Relaxed crystal structures

Y7Ir2Se2 (Imm2), relaxed in r2SCAN+rVV10:
{"group": "Imm2", "cell": {"a": 3.912, "b": 15.178, "c": 9.185}, "sites": [["Y", "2a", 0, 0, 0], ["Y", "4d", 0, 0.123, 0.4076], ["Y", "4d", 0, 0.3168, 0.6204], ["Y", "4d", 0, 0.3601, 0.254], ["Ir", "4d", 0, 0.2412, 0.9231], ["Se", "2a", 0, 0, 0.6576], ["Se", "2b", 0, 0.5, 0.7525]]}

YSe2 (P4/nmm), relaxed in r2SCAN+rVV10:
{"group": "P4/nmm", "origin": 2, "cell": {"a": 4.052, "c": 8.283}, "sites": [["Y", "2c", 0.25, 0.25, 0.2736], ["Se", "2c", 0.25, 0.25, 0.6304], ["Se", "2a", 0.75, 0.25, 0]]}

YSeS (P4/nmm), relaxed in r2SCAN+rVV10:
{"group": "P4/nmm", "origin": 2, "cell": {"a": 3.969, "c": 8.044}, "sites": [["Y", "2c", 0.25, 0.25, 0.2858], ["S", "2c", 0.25, 0.25, 0.6315], ["Se", "2a", 0.75, 0.25, 0]]}

YSeS (P21/c), relaxed in r2SCAN+rVV10:
{"group": "P2_1/c", "cell": {"a": 8.027, "b": 3.968, "c": 8.029, "beta": 89.91}, "sites": [["Y", "4e", 0.2137, 0.225, 0.1265], ["Se", "4e", 0.5016, 0.1993, 0.3788], ["S", "4e", 0.1311, 0.743, 0.3747]]}

YSeS (Immm), relaxed in r2SCAN+rVV10:
{"group": "Immm", "cell": {"a": 4.013, "b": 5.406, "c": 13.045}, "sites": [["Y", "4i", 0, 0, 0.1548], ["S", "4j", 0.5, 0, 0.2895], ["Se", "4h", 0, 0.2787, 0.5]]}

YTeSe (Immm), relaxed in r2SCAN+rVV10:
{"group": "Immm", "cell": {"a": 4.15, "b": 5.757, "c": 13.859}, "sites": [["Y", "4i", 0, 0, 0.1548], ["Se", "4j", 0.5, 0, 0.2891], ["Te", "4h", 0, 0.2475, 0.5]]}

YTeSe (Cmcm), relaxed in r2SCAN+rVV10:
{"group": "Cmcm", "cell": {"a": 4.184, "b": 13.877, "c": 5.748}, "sites": [["Y", "4c", 0, 0.6556, 0.25], ["Se", "4c", 0, 0.2883, 0.25], ["Te", "4a", 0, 0, 0]]}

YSeS (Cmcm), relaxed in r2SCAN+rVV10:
{"group": "Cmcm", "cell": {"a": 4.031, "b": 13.02, "c": 5.25}, "sites": [["Y", "4c", 0, 0.6493, 0.25], ["S", "4c", 0, 0.2849, 0.25], ["Se", "4a", 0, 0, 0]]}

YSeS (P4/nmm), relaxed in PBEsol:
{"group": "P4/nmm", "origin": 2, "cell": {"a": 3.919, "c": 8.014}, "sites": [["Y", "2c", 0.25, 0.25, 0.2877], ["S", "2c", 0.25, 0.25, 0.6324], ["Se", "2a", 0.75, 0.25, 0]]}

Y2TeSe3 (Imm2), relaxed in r2SCAN:
{"group": "Imm2", "cell": {"a": 4.111, "b": 13.787, "c": 5.588}, "sites": [["Y", "4d", 0, 0.1497, 0], ["Se", "4d", 0, 0.2122, 0.4971], ["Te", "2b", 0, 0.5, 0.2273], ["Se", "2b", 0, 0.5, 0.7263]]}

YPoSe (Immm), relaxed in r2SCAN+rVV10:
{"group": "Immm", "cell": {"a": 4.167, "b": 5.975, "c": 14.054}, "sites": [["Y", "4i", 0, 0, 0.1591], ["Se", "4j", 0.5, 0, 0.2897], ["Po", "4h", 0, 0.2502, 0.5]]}
